Relaxed structures: Al0.1875Ga0.8125N/In0.1875Al0.8125N on GaN(10−10)

Each layer is strained to the substrate's lattice, and an alloy is one quasirandom cell.

A superlattice of the two layers (Al32Ga26In6N64), relaxed in r2SCAN:
128
Lattice="10.362 0 0 0 6.364 0 0 0 21.9141" pbc="T T T"
N 5.82 1.593 0.813
N 5.82 4.771 0.813
Ga 3.844 1.626 0.921
Ga 9.077 1.597 0.882
Ga 3.844 4.738 0.921
Ga 9.077 4.767 0.882
N 0.689 1.598 0.983
N 0.689 4.766 0.983
Al 1.277 0 1.824
N 3.186 0 1.789
Ga 6.459 0 1.757
N 8.42 0 1.782
Al 1.287 3.182 1.847
Ga 6.449 3.182 1.778
N 8.408 3.182 1.794
N 3.197 3.182 1.9
N 0.668 0 3.606
Ga 3.873 0 3.624
N 5.829 0 3.6
Ga 9.065 0 3.623
N 0.655 3.182 3.614
N 5.774 3.182 3.612
Ga 9.063 3.182 3.628
Al 3.871 3.182 3.653
Ga 1.297 1.593 4.536
N 3.261 1.621 4.529
Ga 6.46 1.595 4.531
N 8.421 1.591 4.542
N 3.261 4.743 4.529
Ga 1.297 4.771 4.536
Ga 6.46 4.769 4.531
N 8.421 4.773 4.542
N 0.691 1.59 6.389
Ga 3.864 1.59 6.384
N 5.821 1.591 6.373
Ga 9.078 1.59 6.379
N 0.691 4.774 6.389
Ga 3.864 4.774 6.384
N 5.821 4.773 6.373
Ga 9.078 4.774 6.379
Al 1.295 0 7.239
Al 1.285 3.182 7.243
N 3.203 0 7.319
Ga 6.463 0 7.294
N 8.417 0 7.289
N 3.185 3.182 7.292
Ga 6.471 3.182 7.291
N 8.427 3.182 7.292
N 0.664 0 8.995
N 0.676 3.182 9.012
Al 3.861 0 9.099
N 5.766 0 9.122
Ga 9.07 0 9.125
Ga 3.86 3.182 9.128
N 5.818 3.182 9.128
Ga 9.07 3.182 9.136
Ga 1.293 1.581 9.935
Ga 1.293 4.783 9.935
N 3.281 1.535 10.043
Ga 6.464 1.583 10.035
N 3.281 4.829 10.043
Ga 6.464 4.781 10.035
N 8.408 1.586 10.054
N 8.408 4.778 10.054
N 0.472 1.567 11.663
N 0.472 4.797 11.663
Al 3.99 1.57 11.811
Al 3.99 4.794 11.811
N 5.893 1.592 11.923
Al 8.979 1.578 11.856
N 5.893 4.772 11.923
Al 8.979 4.786 11.856
N 3.396 3.182 12.548
In 1.328 0 12.749
In 1.263 3.182 12.715
N 3.481 0 12.78
Al 6.473 0 12.817
N 8.4 0 12.802
Al 6.536 3.182 12.783
N 8.451 3.182 12.779
Al 3.911 0 14.644
N 5.851 0 14.645
Al 9.027 0 14.623
In 3.922 3.182 14.592
N 6.06 3.182 14.62
Al 9.021 3.182 14.627
N 0.568 0 14.726
N 0.602 3.182 14.734
Al 1.225 1.573 15.541
Al 6.531 1.578 15.516
N 8.419 1.581 15.506
Al 1.225 4.791 15.541
Al 6.531 4.786 15.516
N 8.419 4.783 15.506
N 3.166 1.471 15.585
N 3.166 4.893 15.585
N 0.486 1.605 17.23
N 0.486 4.758 17.23
Al 3.978 1.579 17.305
N 5.901 1.588 17.321
Al 8.986 1.597 17.327
Al 3.978 4.785 17.306
N 5.901 4.776 17.321
Al 8.986 4.767 17.327
N 3.411 0 18.111
Al 6.526 0 18.224
N 8.441 0 18.246
N 3.488 3.182 18.232
Al 6.466 3.182 18.243
In 1.277 0 18.294
In 1.328 3.182 18.305
N 8.394 3.182 18.255
In 3.939 0 20.143
N 6.069 0 20.066
Al 9.007 0 20.093
Al 3.921 3.182 20.092
N 5.854 3.182 20.075
Al 9.015 3.182 20.077
N 0.575 0 20.317
N 0.539 3.182 20.286
N 8.414 1.604 20.945
N 8.414 4.76 20.945
Al 6.52 1.609 20.961
N 3.131 1.742 21.017
N 3.131 4.623 21.017
Al 6.519 4.755 20.961
Al 1.225 1.617 21.096
Al 1.225 4.748 21.096
